Relaxed structures from a DFT study of the reaction Al(CH3)2Cl* → Al(CH3)2* + Cl* on Al-terminated θ-CuAl2(001) precovered with 2.2 acac per nm²

They can include metastable forms and reference structures, such as a clean host or a free molecule. Learned potentials proposed many of the starting structures, and made any amorphous part.

A slab (Al80C20Cu30H28O8), relaxed in rev-vdW-DF2 with the first 60 atoms held:
166
Lattice="13.5152 0 0 0 13.5152 0 0 0 25" pbc="T T F"
Al 2.275 0.068 6
Al 5.474 0.428 6
Al 13.447 2.275 6
Al 3.131 2.635 6
Al 7.681 2.771 6
Al 10.88 3.131 6
Al 5.338 4.978 6
Al 8.537 5.338 6
Al 13.087 5.474 6
Al 2.771 5.834 6
Al 10.744 7.681 6
Al 0.428 8.041 6
Al 4.978 8.177 6
Al 8.177 8.537 6
Al 2.635 10.384 6
Al 5.834 10.744 6
Al 10.384 10.88 6
Al 0.068 11.24 6
Al 8.041 13.087 6
Al 11.24 13.447 6
Cu 0 0 7.218
Cu 9.461 1.352 7.218
Cu 5.406 2.703 7.218
Cu 1.352 4.055 7.218
Cu 10.812 5.406 7.218
Cu 6.758 6.758 7.218
Cu 2.703 8.109 7.218
Cu 12.164 9.461 7.218
Cu 8.109 10.812 7.218
Cu 4.055 12.164 7.218
Al 3.987 0.924 8.435
Al 7.186 1.284 8.435
Al 11.736 1.419 8.435
Al 1.419 1.779 8.435
Al 9.393 3.627 8.435
Al 12.591 3.987 8.435
Al 3.627 4.122 8.435
Al 6.826 4.482 8.435
Al 1.284 6.33 8.435
Al 4.482 6.69 8.435
Al 9.033 6.826 8.435
Al 12.232 7.186 8.435
Al 6.69 9.033 8.435
Al 9.889 9.393 8.435
Al 0.924 9.529 8.435
Al 4.122 9.889 8.435
Al 12.096 11.736 8.435
Al 1.779 12.096 8.435
Al 6.33 12.232 8.435
Al 9.529 12.591 8.435
Cu 0 0 9.653
Cu 9.461 1.352 9.653
Cu 5.406 2.703 9.653
Cu 1.352 4.055 9.653
Cu 10.812 5.406 9.653
Cu 6.758 6.758 9.653
Cu 2.703 8.109 9.653
Cu 12.164 9.461 9.653
Cu 8.109 10.812 9.653
Cu 4.055 12.164 9.653
Al 5.57 0.391 10.704
Al 13.408 2.273 10.747
Al 10.889 3.103 10.743
Al 2.29 0.121 10.835
Al 7.718 2.811 10.839
Al 5.343 4.965 10.835
Al 13.089 5.497 10.791
Al 2.776 5.8 10.829
Al 10.715 7.671 10.814
Al 0.417 8.05 10.777
Al 4.981 8.19 10.786
Al 8.157 8.513 10.847
Al 5.806 10.713 10.799
Al 0.055 11.248 10.818
Al 8.54 5.367 10.93
Al 2.572 10.386 10.889
Al 10.41 10.887 10.89
Al 8.129 13.018 10.921
Al 11.271 13.438 10.948
Al 3.162 2.738 10.951
Cu 0.063 0.027 12.138
Cu 5.432 2.745 12.113
Cu 1.296 4.084 12.062
Cu 10.778 5.362 12.121
Cu 6.786 6.716 12.146
Cu 2.679 8.081 12.102
Cu 12.163 9.418 12.148
Cu 3.951 12.138 12.133
Cu 9.467 1.237 12.177
Cu 8.122 10.752 12.15
Al 4.465 6.622 12.932
Al 4.097 0.932 13.002
Al 7.086 1.131 13.002
Al 12.524 3.795 13.011
Al 12.317 6.989 13.039
Al 1.291 1.916 13.101
Al 9.523 3.475 13.094
Al 6.468 9.055 13.075
Al 9.817 9.133 13.076
Al 6.254 12.155 13.108
Al 6.67 4.458 13.307
Al 3.938 9.884 13.3
Al 12.544 11.551 13.318
Al 11.689 1.305 13.408
Al 1.546 6.111 13.377
Al 0.733 8.718 13.403
Al 9.492 12.392 13.437
Al 8.976 6.672 13.46
Al 1.871 12.405 13.5
Al 3.874 4.276 14.052
O 2.767 1.559 14.17
O 8.246 4.116 14.286
O 0.622 11.27 14.271
O 11.186 12.263 14.352
O 5.656 4.553 14.899
C 1.088 10.011 14.919
O 2.289 5.281 14.952
O 8.57 12.601 14.96
C 11.432 0.09 15.065
C 3.197 2.665 15.133
C 8.594 5.367 15.067
O 2.766 12.497 15.145
H 10.675 4.757 15.33
C 2.563 10.133 15.265
H 0.079 13.342 15.421
H 5.077 1.631 15.528
C 3.176 11.345 15.613
C 1.591 4.427 15.775
H 13.223 5.451 15.791
H 2.945 9.245 15.786
C 10.262 0.466 15.905
C 1.985 3.136 15.858
C 9.798 5.034 15.939
C 6.14 5.425 15.865
C 7.443 5.78 15.912
H 12.7 9.734 15.938
H 5.214 11.945 15.93
C 8.995 13.506 15.87
C 12.653 13.489 15.967
C 4.193 2.006 16.075
H 4.32 6.505 16.238
C 0.259 9.802 16.181
H 7.094 0.896 16.277
H 12.748 0.913 16.535
H 1.463 2.461 16.549
C 0.443 5.037 16.505
H 10.078 5.915 16.537
C 4.413 11.4 16.459
H 3.729 1.155 16.605
H 9.568 4.201 16.628
H 10.49 1.213 16.67
H 7.711 6.493 16.697
H 0.551 8.859 16.67
H 4.775 10.402 16.736
H 12.533 12.664 16.692
C 7.927 0.426 16.827
H 4.559 2.733 16.814
C 5.09 5.94 16.795
H 0.406 10.627 16.9
H 13.456 4.296 17.142
H 0.787 5.879 17.129
H 4.568 5.109 17.3
H 4.189 11.972 17.374
H 7.51 13.066 17.353
H 8.308 1.141 17.568
H 5.526 6.595 17.559
